Relaxed structures from a DFT study of interstitial B in SiGe (F-43m)

They can include metastable forms and reference structures, such as a clean host or a free molecule. Learned potentials proposed many of the starting structures, and made any amorphous part.

A periodic cell (BGe128Si128, charge +1), relaxed in HSE06:
257
Lattice="-11.1025 11.1025 11.1025 11.1025 -11.1025 11.1025 11.1025 11.1025 -11.1025" pbc="T T T"
Si 9.706 6.947 -6.93
Si 9.712 12.491 -6.937
Ge 5.555 13.876 -5.557
Ge 8.322 5.551 -5.547
Ge 11.102 8.329 -5.548
Ge 8.323 11.101 -5.548
Si 4.16 4.163 -4.159
Si 9.704 4.166 -4.153
Si 15.262 4.16 -4.16
Si 6.936 6.94 -4.161
Si 12.486 6.931 -4.169
Si 9.713 9.716 -4.16
Si 6.934 12.492 -4.159
Ge 2.775 2.775 -2.774
Ge 8.322 2.774 -2.771
Ge 13.875 2.773 -2.772
Ge 11.102 5.548 -2.773
Ge 16.652 5.55 -2.775
Ge 5.549 5.551 -2.774
Ge 2.78 8.333 -2.765
Ge 8.33 8.321 -2.775
Ge 13.878 8.321 -2.779
Ge 5.556 11.074 -2.781
Si 9.714 1.388 -1.387
Si 15.264 1.386 -1.385
Si 1.386 4.161 -1.386
Si 6.934 4.163 -1.385
Si 12.489 4.162 -1.385
Si 18.037 4.16 -1.388
Si 4.159 6.935 -1.384
Si 9.716 6.937 -1.385
Si 15.263 6.935 -1.388
Si 6.946 9.707 -1.384
Si 12.49 9.711 -1.39
Si 4.148 12.47 -1.373
Ge 2.779 0.002 -0.004
Ge 8.327 0 0
Ge 13.878 -0.003 0.001
Ge 19.426 0.002 0
Ge 5.549 2.775 0
Ge 11.099 2.776 0.001
Ge 16.651 2.775 0.001
Ge 2.773 5.547 0.002
Ge 13.877 5.549 0.001
Ge 8.32 5.555 0
Ge 5.54 8.333 -0.005
Ge 11.104 8.324 0
Ge 8.336 11.097 -0.003
Ge 5.587 13.877 0.001
Ge 2.774 16.691 0.001
Ge 2.674 11.055 0.101
Ge -0.048 13.777 0.101
Si 2.518 13.621 0.257
Si 4.164 -1.384 1.387
Si 20.813 -1.383 1.39
Si 1.388 1.388 1.387
Si 6.938 1.388 1.386
Si 12.491 1.389 1.388
Si 18.04 1.389 1.388
Si -1.388 4.163 1.388
Si 4.161 4.161 1.389
Si 9.71 4.166 1.388
Si 15.272 4.17 1.389
Si 1.388 6.938 1.387
Si 6.931 6.944 1.391
Si 12.491 6.938 1.388
Si 4.166 9.703 1.428
Si 9.719 9.711 1.39
Si -1.348 9.755 1.386
B 1.355 12.458 1.42
Si 6.96 12.484 1.394
Si -1.4 15.27 1.429
Si 4.148 15.251 1.409
Si 1.381 18.063 1.394
Ge 0.116 11.219 2.658
Ge 2.778 -2.766 2.781
Ge 8.323 -2.779 2.777
Ge 19.426 -2.773 2.776
Ge -0.001 0.002 2.776
Ge 5.551 0.002 2.776
Ge 11.101 -0.001 2.774
Ge 16.653 -0.001 2.773
Ge -2.776 2.775 2.776
Ge 2.775 2.774 2.778
Ge 8.324 2.776 2.773
Ge 13.881 2.779 2.773
Ge 5.548 5.549 2.775
Ge 0 5.551 2.775
Ge 11.101 5.551 2.773
Ge 2.771 8.313 2.794
Ge 8.329 8.324 2.776
Ge -2.748 8.355 2.773
Ge 5.57 11.098 2.78
Ge 2.674 13.777 2.822
Ge -2.79 13.874 2.794
Ge -0.005 16.673 2.78
Si 1.389 9.755 4.123
Si -1.348 12.492 4.123
Si 4.159 -4.156 4.171
Si 1.385 -1.383 4.167
Si 6.935 -1.389 4.162
Si 12.488 -1.392 4.159
Si 18.038 -1.387 4.165
Si 4.165 1.388 4.167
Si 9.71 1.386 4.159
Si 15.266 1.388 4.159
Si -4.159 4.168 4.161
Si 1.387 4.163 4.163
Si 6.936 4.161 4.162
Si 12.49 4.164 4.159
Si -1.384 6.946 4.159
Si 4.165 6.929 4.173
Si 9.715 6.935 4.165
Si -4.157 9.719 4.159
Si 6.947 9.706 4.172
Si 4.166 12.45 4.175
Si -4.174 15.268 4.173
Si 1.347 15.269 4.175
Ge 11.102 -2.778 5.549
Ge 16.653 -2.781 5.548
Ge 8.324 0 5.549
Ge 13.88 -0.005 5.542
Ge 11.097 2.778 5.542
Ge -2.772 5.557 5.547
Ge 8.321 5.551 5.548
Ge 13.876 5.556 5.545
Ge -5.546 8.331 5.547
Ge 0.002 8.355 5.523
Ge -2.748 11.105 5.523
Ge 5.54 13.883 5.545
Ge 2.78 16.643 5.545
Ge 8.33 -5.552 5.557
Ge 13.878 -5.548 5.557
Ge 5.55 -2.772 5.557
Ge 2.775 0.002 5.554
Ge -0.001 2.775 5.551
Ge 5.554 2.776 5.557
Ge 2.773 5.547 5.556
Ge 5.551 8.323 5.555
Ge 11.1 8.324 5.554
Ge 2.771 11.084 5.565
Ge 8.329 11.102 5.554
Ge -5.556 13.876 5.556
Ge -0.019 13.874 5.565
Si 9.716 -6.942 6.942
Si 6.936 -4.166 6.938
Si 12.486 -4.158 6.947
Si 4.16 -1.386 6.941
Si 9.705 -1.397 6.931
Si 15.261 -1.396 6.932
Si 1.387 1.389 6.94
Si 6.943 1.384 6.947
Si 12.483 1.381 6.918
Si -1.386 4.168 6.934
Si 4.163 4.161 6.943
Si 9.706 4.159 6.932
Si 15.276 4.174 6.924
Si -4.16 6.943 6.935
Si 6.939 6.936 6.942
Si 12.492 6.935 6.943
Si 1.387 6.956 6.922
Si -6.935 9.717 6.934
Si -1.384 9.719 6.932
Si 4.165 9.705 6.949
Si 9.715 9.713 6.943
Si -4.147 12.49 6.922
Si 1.388 12.491 6.94
Si 6.931 12.487 6.934
Ge 11.102 -5.554 8.33
Ge 8.322 -2.78 8.327
Ge 0.002 -0.001 8.327
Ge 5.548 0 8.33
Ge 11.098 -0.004 8.308
Ge -2.77 2.774 8.322
Ge 2.774 2.775 8.329
Ge 8.332 2.78 8.337
Ge 13.877 2.775 8.29
Ge 5.55 5.55 8.328
Ge -5.548 5.555 8.323
Ge 0 5.562 8.316
Ge 11.073 5.557 8.321
Ge -2.772 8.331 8.321
Ge 2.773 8.322 8.331
Ge 8.321 8.33 8.328
Ge -5.54 11.103 8.316
Ge 0 11.103 8.327
Ge 5.548 11.103 8.329
Ge 8.32 13.878 8.323
Si 9.704 -4.174 9.712
Si 6.928 -1.398 9.712
Si 12.449 -1.4 9.711
Si 9.702 1.347 9.711
Si -1.384 1.388 9.714
Si 4.16 1.387 9.716
Si 12.469 4.149 9.729
Si -4.148 4.173 9.705
Si 1.386 4.17 9.708
Si 6.935 4.16 9.718
Si -1.386 6.944 9.71
Si 4.163 6.935 9.718
Si 9.707 6.946 9.719
Si -6.93 6.955 9.705
Si -9.715 9.719 9.714
Si -4.159 9.717 9.71
Si 1.387 9.715 9.715
Si 6.936 9.716 9.717
Si -6.933 12.489 9.708
Si 9.71 12.49 9.713
Ge 11.099 -8.328 11.102
Ge 8.322 -5.556 11.104
Ge 5.546 -2.78 11.104
Ge 11.083 -2.79 11.107
Ge 2.774 -0.003 11.102
Ge 8.312 -0.019 11.107
Ge 0.002 2.779 11.099
Ge 5.547 2.773 11.105
Ge 2.774 5.549 11.103
Ge 8.333 5.541 11.098
Ge -2.77 5.556 11.104
Ge -5.547 8.333 11.104
Ge 0 8.327 11.103
Ge 5.554 8.321 11.103
Ge 11.097 8.336 11.1
Si 6.956 -4.146 12.49
Si 4.162 -1.388 12.49
Si 1.387 1.389 12.489
Si 6.937 1.388 12.49
Si -1.384 4.164 12.49
Si 4.16 4.162 12.491
Si -4.168 6.935 12.488
Si 1.387 6.938 12.489
Si 6.944 6.931 12.494
Si -1.39 9.713 12.49
Si 4.165 9.711 12.49
Ge 5.562 -5.54 13.877
Ge 2.775 -2.775 13.878
Ge 0.001 -0.001 13.879
Ge 5.551 0 13.878
Ge -2.767 2.778 13.884
Ge 2.774 2.776 13.881
Ge 5.548 5.548 13.878
Ge -5.546 5.557 13.907
Ge 0.002 5.551 13.879
Ge 2.775 8.324 13.876
Si 4.167 -4.159 15.264
Si 1.388 -1.39 15.268
Si -1.384 1.386 15.27
Si 4.162 1.388 15.266
Si -4.157 4.159 15.274
Si 1.387 4.166 15.27
Si -1.39 6.935 15.265
Si 4.161 6.936 15.264
Ge 2.775 0 16.653
Ge 0.002 2.776 16.656
Si 1.389 1.387 18.042
Ge 2.773 -2.77 19.425
Ge -0.001 0.002 19.429

A periodic cell (BGe128Si128, charge -1), relaxed in HSE06:
257
Lattice="-11.1025 11.1025 11.1025 11.1025 -11.1025 11.1025 11.1025 11.1025 -11.1025" pbc="T T T"
Si 9.713 6.936 -6.936
Si 6.948 9.713 -6.935
Si 6.944 15.256 -6.938
Ge 5.554 8.327 -5.551
Ge 13.875 5.554 -5.545
Ge 11.105 8.325 -5.549
Ge 8.333 11.101 -5.55
Si 6.942 6.937 -4.163
Si 12.494 6.944 -4.152
Si 9.718 9.714 -4.16
Si 6.934 12.487 -4.169
Si 4.16 15.262 -4.155
Si 15.27 4.188 -4.14
Ge 13.881 2.786 -2.769
Ge 5.549 5.533 -2.797
Ge 11.1 5.548 -2.779
Ge 8.331 8.324 -2.772
Ge 5.549 11.1 -2.777
Ge 11.103 11.099 -2.77
Ge 8.318 13.87 -2.78
Ge 5.548 16.588 -2.708
Si 15.27 1.389 -1.386
Si 6.948 4.149 -1.412
Si 12.494 4.176 -1.381
Si 4.167 6.928 -1.402
Si 9.724 6.939 -1.382
Si 1.391 9.713 -1.391
Si 6.937 9.712 -1.389
Si 4.162 12.486 -1.386
Si 9.699 12.487 -1.399
Si 4.152 18.05 -1.406
Si 6.941 15.222 -1.345
Ge 13.906 0.005 0.029
Ge 5.555 2.771 -0.021
Ge 11.097 2.782 -0.007
Ge 16.657 2.776 0.001
Ge 2.78 5.546 -0.009
Ge 8.328 5.544 -0.012
Ge 13.883 5.57 0.012
Ge 0.007 8.326 -0.007
Ge 5.55 8.319 -0.006
Ge 11.115 8.329 0.01
Ge 2.775 11.099 0.001
Ge 8.322 11.098 0.001
Ge 5.546 13.85 0.029
Ge 2.769 16.659 -0.007
Si 9.705 -1.377 1.384
Si 15.283 -1.387 1.407
Si 1.397 1.38 1.376
Si 6.942 1.393 1.38
Si 12.486 1.393 1.386
Si 18.046 1.386 1.387
Si -1.377 4.157 1.386
Si 4.171 4.155 1.376
Si 9.732 4.182 1.39
Si 15.267 4.164 1.386
Si 1.394 6.928 1.386
Si 6.942 6.933 1.38
Si 12.543 6.989 1.413
Si 4.165 9.71 1.387
Si 9.715 9.716 1.387
Si 1.387 12.489 1.386
Si 6.938 12.473 1.407
Si 4.158 15.27 1.386
Si 1.369 18.025 1.39
Si -1.382 20.814 1.38
Ge -2.62 8.171 2.68
Ge 8.306 -2.755 2.771
Ge 13.877 -2.769 2.784
Ge 0.007 -0.004 2.769
Ge 5.555 -0.004 2.768
Ge 11.097 0.006 2.775
Ge 16.663 0.003 2.79
Ge 2.806 2.745 2.766
Ge -2.768 2.771 2.774
Ge 8.335 2.785 2.771
Ge 13.875 2.78 2.776
Ge 0.071 5.481 2.777
Ge 5.556 5.544 2.769
Ge 11.13 5.58 2.777
Ge 2.78 8.319 2.774
Ge 8.328 8.323 2.772
Ge 0.009 11.092 2.771
Ge 5.549 11.093 2.79
Ge 2.772 13.882 2.776
Ge 8.32 13.879 2.784
Ge -0.029 16.626 2.777
Ge -2.771 19.428 2.772
Ge 2.767 19.421 2.771
Si -1.387 12.472 4.149
Si 4.159 -4.16 4.167
Si 15.265 -4.161 4.163
Si 9.681 -4.13 4.167
Si 1.39 -1.391 4.164
Si 6.93 -1.379 4.168
Si 12.482 -1.382 4.167
Si -1.381 1.381 4.16
Si 4.179 1.372 4.165
Si 9.712 1.392 4.167
Si 15.256 1.388 4.169
Si 1.437 4.114 4.167
Si 6.942 4.161 4.164
Si 12.494 4.169 4.171
Si -1.301 6.853 4.154
Si 4.17 6.932 4.16
Si 9.718 6.941 4.166
Si 1.397 9.71 4.165
Si 6.941 9.705 4.167
Si 4.163 12.501 4.169
Si 1.382 15.262 4.171
Si -3.62 9.171 4.537
Ge 13.864 -5.538 5.548
Ge 11.105 8.333 5.547
Ge -2.782 16.651 5.547
Ge 8.314 -5.539 5.557
Ge 5.545 -2.77 5.558
Ge 11.09 -2.763 5.557
Ge 2.781 -0.007 5.554
Ge 8.321 0.006 5.558
Ge 13.862 0.003 5.564
Ge 0.014 2.758 5.551
Ge 5.558 2.77 5.554
Ge 11.1 2.779 5.558
Ge 16.647 2.774 5.552
Ge -2.753 5.526 5.55
Ge 2.794 5.537 5.551
Ge 8.329 5.549 5.554
Ge 13.887 5.561 5.551
Ge 0.025 8.304 5.55
Ge 5.553 8.321 5.553
Ge 2.777 11.109 5.552
Ge 8.327 11.1 5.551
Ge -0.01 13.87 5.551
Ge 5.548 13.894 5.564
Ge -5.511 8.149 5.67
Ge -2.599 11.062 5.669
Si -4.209 12.448 6.823
Si 9.706 -6.931 6.938
Si 12.482 -4.155 6.938
Si 15.265 -1.388 6.935
Si 1.393 1.379 6.943
Si -1.375 4.144 6.939
Si 4.172 4.159 6.943
Si 1.407 6.926 6.939
Si 6.94 6.936 6.942
Si 12.495 6.948 6.937
Si 4.167 9.72 6.933
Si 9.717 9.712 6.94
Si 1.392 12.493 6.947
Si 6.939 12.491 6.935
Si -1.397 15.261 6.937
Si 6.932 -4.153 6.952
Si 4.164 -1.384 6.954
Si 9.704 -1.381 6.952
Si 6.936 1.387 6.954
Si 12.466 1.384 6.963
Si 9.71 4.159 6.95
Si -4.124 6.825 7.039
Si -1.274 9.675 7.038
Ge 11.101 -5.549 8.325
Ge 2.776 -2.768 8.346
Ge 8.317 -2.766 8.341
Ge 13.879 -2.775 8.322
Ge 5.544 0.007 8.348
Ge 2.773 2.778 8.325
Ge 8.319 2.775 8.346
Ge 13.868 2.773 8.333
Ge 0 5.551 8.323
Ge 5.555 5.551 8.332
Ge 11.106 5.554 8.324
Ge 2.784 8.335 8.322
Ge 8.329 8.323 8.331
Ge -5.547 11.098 8.281
Ge 5.554 11.105 8.326
Ge -2.81 13.846 8.269
Ge 5.546 -5.514 8.366
Ge 11.065 0.005 8.366
Ge -2.761 8.312 8.352
Ge 0.065 11.105 8.394
Si 6.941 -6.942 9.712
Si 12.495 -6.944 9.703
Si 9.714 -4.162 9.713
Si 1.389 -1.375 9.728
Si 6.933 -1.382 9.74
Si 4.148 1.403 9.728
Si 1.382 4.169 9.71
Si 6.926 4.163 9.728
Si 12.477 4.16 9.722
Si -1.379 6.93 9.734
Si 9.715 6.93 9.721
Si 4.166 6.955 9.704
Si -4.169 9.72 9.7
Si 6.942 9.717 9.713
Si -6.931 12.482 9.686
Si -1.397 12.502 9.696
Si 4.175 -4.104 9.778
Si 9.655 1.376 9.778
Si 1.432 9.712 9.758
Ge 11.108 -8.331 11.093
Ge 8.328 -5.559 11.095
Ge 2.769 0.012 11.12
Ge -0.035 2.79 11.081
Ge 5.539 2.783 11.12
Ge 11.084 2.771 11.114
Ge -2.784 5.549 11.114
Ge 8.325 5.539 11.112
Ge 2.761 5.586 11.081
Ge -5.56 8.329 11.088
Ge 0.002 8.335 11.114
Ge 5.555 8.332 11.103
Ge 11.11 8.326 11.091
Ge -8.322 11.099 11.082
Ge -2.778 11.111 11.088
Ge 8.335 11.104 11.096
Ge 5.529 -2.669 11.2
Ge 8.22 0.022 11.2
Si 6.928 -4.172 12.468
Si 9.723 -1.377 12.468
Si 1.348 1.419 12.458
Si 9.664 4.111 12.516
Si -1.401 4.171 12.498
Si 4.132 4.204 12.458
Si -4.175 6.948 12.486
Si 6.938 6.939 12.489
Si 1.38 6.952 12.498
Si -6.945 9.712 12.483
Si 4.26 -1.124 12.624
Si 6.676 1.292 12.624
B 5.208 0.343 13.65
Ge 2.639 2.912 13.813
Ge 5.562 -5.561 13.874
Ge 2.852 -2.679 13.878
Ge -0.003 0.011 13.867
Ge 8.23 2.699 13.877
Ge -5.557 5.557 13.878
Ge -0.047 5.598 13.88
Ge 5.54 5.554 13.867
Si 4.091 1.46 14.963
Si 4.182 -4.165 15.252
Si 1.382 -1.374 15.263
Si -1.39 1.388 15.266
Si -4.169 4.171 15.269
Si 1.319 4.232 15.269
Si 6.925 4.169 15.263
Ge 5.875 -0.323 15.482
Ge 2.804 0.074 16.538
Ge 5.477 2.748 16.538
Ge -0.013 2.79 16.65
Si 4.205 -1.342 17.925
Si 1.401 1.392 18.001
Si 4.159 4.15 18.001
Ge 2.808 -2.741 19.371
Ge 0.018 0.002 19.408
Ge -2.777 2.775 19.425
Ge 2.777 2.775 19.407
Si 1.402 -1.397 20.793
Si -1.376 1.385 20.803

A periodic cell (BGe128Si128, charge +1), relaxed in DD-r2SCAN (7.7% exact exchange):
257
Lattice="-11.077 11.077 11.077 11.077 -11.077 11.077 11.077 11.077 -11.077" pbc="T T T"
Si 9.683 6.932 -6.914
Ge 8.303 5.539 -5.534
Ge 11.076 8.31 -5.535
Ge 8.304 11.075 -5.535
Ge 5.543 13.844 -5.545
Si 6.92 6.924 -4.151
Si 12.457 6.916 -4.158
Si 4.151 4.154 -4.15
Si 9.682 4.156 -4.143
Si 15.227 4.15 -4.15
Si 9.69 9.694 -4.15
Si 6.918 12.464 -4.149
Ge 2.768 2.768 -2.767
Ge 8.303 2.768 -2.765
Ge 13.844 2.767 -2.765
Ge 5.537 5.538 -2.768
Ge 11.077 5.536 -2.767
Ge 16.614 5.537 -2.769
Ge 2.773 8.314 -2.759
Ge 8.31 8.303 -2.768
Ge 13.846 8.302 -2.772
Ge 5.541 11.051 -2.772
Si 9.692 1.385 -1.384
Si 15.229 1.383 -1.382
Si 20.765 1.385 -1.386
Si 1.383 4.151 -1.383
Si 6.919 4.154 -1.382
Si 12.46 4.152 -1.382
Si 17.996 4.151 -1.384
Si 4.15 6.919 -1.381
Si 9.693 6.921 -1.382
Si 15.228 6.919 -1.384
Si 6.929 9.686 -1.381
Si 12.461 9.689 -1.386
Si 4.136 12.447 -1.367
Si 1.369 15.213 -1.367
Ge 2.772 0.002 -0.003
Ge 8.308 0 0
Ge 13.846 -0.002 0.001
Ge 19.382 0.002 0
Ge 5.536 2.768 0.001
Ge 11.074 2.77 0.001
Ge 16.613 2.769 0.001
Ge 2.767 5.535 0.002
Ge 8.302 5.542 0
Ge 13.845 5.537 0.001
Ge 5.528 8.314 -0.004
Ge 11.079 8.305 0
Ge 8.317 11.071 -0.002
Ge 5.579 13.846 0.001
Ge 2.768 16.657 0.001
Ge 2.671 11.029 0.098
Ge -0.048 13.748 0.098
Si 2.51 13.588 0.259
Si 4.154 -1.38 1.384
Si 20.765 -1.38 1.387
Si 1.385 1.385 1.384
Si 6.922 1.384 1.383
Si 12.462 1.386 1.385
Si 17.999 1.386 1.385
Si -1.385 4.153 1.385
Si 4.152 4.151 1.386
Si 9.688 4.156 1.385
Si 15.237 4.161 1.386
Si 1.385 6.921 1.384
Si 6.915 6.928 1.389
Si 12.463 6.922 1.385
Si -1.347 9.731 1.383
Si 4.157 9.68 1.425
Si 9.697 9.688 1.387
B 1.348 12.426 1.421
Si 6.945 12.455 1.392
Si -1.397 15.235 1.425
Si 4.136 15.213 1.4
Si 1.377 18.023 1.392
Ge 0.112 11.189 2.657
Ge 2.771 -2.76 2.775
Ge 8.304 -2.772 2.771
Ge 19.381 -2.767 2.77
Ge -0.001 0.002 2.77
Ge 5.538 0.002 2.77
Ge 11.076 -0.001 2.768
Ge 16.615 -0.001 2.767
Ge -2.769 2.769 2.769
Ge 2.769 2.768 2.772
Ge 8.305 2.769 2.767
Ge 13.849 2.773 2.767
Ge 0 5.538 2.769
Ge 5.535 5.536 2.769
Ge 11.076 5.539 2.767
Ge -2.743 8.335 2.767
Ge 2.765 8.294 2.788
Ge 8.31 8.305 2.77
Ge 5.557 11.073 2.774
Ge 2.671 13.749 2.817
Ge -2.784 13.842 2.788
Ge -0.005 16.634 2.774
Si 12.459 -1.389 4.149
Si 9.688 1.383 4.149
Si 15.231 1.385 4.15
Si 12.462 4.155 4.15
Si -1.381 6.93 4.15
Si -4.147 9.697 4.15
Si 1.386 9.731 4.116
Si -1.347 12.464 4.116
Si 4.15 -4.148 4.161
Si 1.382 -1.38 4.158
Si 6.919 -1.386 4.153
Si 17.996 -1.383 4.156
Si -1.387 1.385 4.156
Si 4.155 1.385 4.158
Si -4.149 4.158 4.152
Si 1.384 4.153 4.154
Si 6.92 4.152 4.153
Si 4.156 6.913 4.164
Si 9.693 6.919 4.156
Si 6.931 9.684 4.163
Si 4.157 12.421 4.166
Si -4.165 15.233 4.164
Si 1.344 15.235 4.166
Ge 8.31 -5.539 5.544
Ge 13.846 -5.535 5.544
Ge 5.537 -2.766 5.544
Ge 11.076 -2.772 5.536
Ge 16.614 -2.774 5.536
Ge 2.769 0.002 5.541
Ge 8.304 0 5.536
Ge 13.848 -0.006 5.529
Ge 0 2.769 5.538
Ge 5.541 2.769 5.544
Ge 11.071 2.772 5.529
Ge -2.766 5.544 5.535
Ge 2.767 5.534 5.543
Ge 8.302 5.538 5.536
Ge 13.844 5.544 5.532
Ge -5.534 8.312 5.535
Ge 0.002 8.335 5.512
Ge 5.538 8.304 5.543
Ge 11.075 8.305 5.542
Ge -2.743 11.08 5.512
Ge 8.31 11.077 5.542
Ge -5.543 13.845 5.543
Ge 5.528 13.851 5.533
Ge 2.773 16.605 5.533
Ge 2.765 11.059 5.553
Ge -0.019 13.842 5.553
Si 9.693 -6.925 6.926
Si 6.92 -4.157 6.922
Si 12.457 -4.149 6.931
Si 4.151 -1.383 6.926
Si 9.683 -1.393 6.915
Si 15.227 -1.391 6.917
Si 1.384 1.386 6.924
Si 6.927 1.381 6.931
Si 12.454 1.378 6.901
Si -1.383 4.158 6.918
Si 4.153 4.151 6.927
Si 9.685 4.15 6.917
Si 15.241 4.165 6.906
Si -4.15 6.928 6.919
Si 1.384 6.94 6.907
Si 6.924 6.92 6.926
Si 12.463 6.919 6.928
Si -6.919 9.695 6.918
Si -1.381 9.697 6.916
Si 4.156 9.683 6.934
Si 9.693 9.691 6.927
Si -4.138 12.462 6.907
Si 1.385 12.462 6.925
Si 6.915 12.458 6.919
Ge 11.077 -5.541 8.31
Ge 8.303 -2.773 8.308
Ge 0.002 -0.001 8.308
Ge 5.536 0 8.311
Ge 11.072 -0.004 8.289
Ge -2.764 2.767 8.303
Ge 2.768 2.769 8.31
Ge 8.313 2.774 8.318
Ge 13.845 2.769 8.267
Ge -5.535 5.543 8.304
Ge 0 5.549 8.297
Ge 5.538 5.537 8.309
Ge 11.051 5.542 8.305
Ge -2.766 8.312 8.303
Ge 2.767 8.303 8.312
Ge 8.302 8.311 8.309
Ge -5.528 11.078 8.297
Ge 0 11.077 8.308
Ge 5.535 11.077 8.31
Ge 8.302 13.846 8.305
Si 9.682 -4.164 9.69
Si 6.912 -1.394 9.69
Si 12.421 -1.397 9.689
Si 9.68 1.344 9.689
Si -1.381 1.385 9.692
Si 4.151 1.383 9.694
Si -4.137 4.165 9.682
Si 1.383 4.161 9.686
Si 6.919 4.15 9.696
Si -6.913 6.94 9.682
Si -1.383 6.928 9.688
Si 4.153 6.919 9.696
Si 9.685 6.929 9.696
Si -9.692 9.697 9.692
Si -4.149 9.695 9.688
Si 1.384 9.693 9.693
Si 6.92 9.694 9.695
Si -6.917 12.461 9.686
Ge 11.074 -8.309 11.077
Ge 8.303 -5.543 11.079
Ge 5.534 -2.774 11.079
Ge 11.058 -2.783 11.081
Ge 2.768 -0.002 11.077
Ge 8.293 -0.018 11.081
Ge 0.002 2.773 11.074
Ge 5.534 2.767 11.079
Ge -2.763 5.544 11.079
Ge 2.768 5.537 11.078
Ge 8.313 5.528 11.073
Ge -5.534 8.314 11.079
Ge 0 8.309 11.077
Ge 5.541 8.302 11.077
Ge 11.071 8.317 11.075
Si 6.939 -4.138 12.462
Si 4.153 -1.384 12.462
Si 1.384 1.386 12.461
Si 6.921 1.385 12.461
Si -1.381 4.155 12.461
Si 4.151 4.152 12.463
Si -4.159 6.919 12.46
Si 1.384 6.922 12.46
Si 6.927 6.916 12.466
Si -1.387 9.69 12.461
Si 4.155 9.689 12.462
Ge 5.549 -5.528 13.846
Ge 2.769 -2.769 13.846
Ge 0.001 -0.001 13.847
Ge 5.538 0 13.846
Ge 2.768 2.77 13.849
Ge 0.002 5.539 13.847
Ge 5.536 5.536 13.846
Ge 2.769 8.305 13.844
Ge -2.76 2.772 13.852
Ge -5.536 5.542 13.872
Si 4.158 -4.149 15.229
Si 1.385 -1.387 15.233
Si -1.38 1.383 15.235
Si 4.153 1.385 15.231
Si -4.148 4.15 15.238
Si 1.384 4.156 15.235
Si -1.387 6.919 15.23
Si 4.151 6.921 15.23
Ge 2.769 0 16.615
Ge 0.002 2.769 16.618
Si 1.386 1.384 18.001
Ge 2.767 -2.763 19.38
Ge -0.001 0.002 19.385
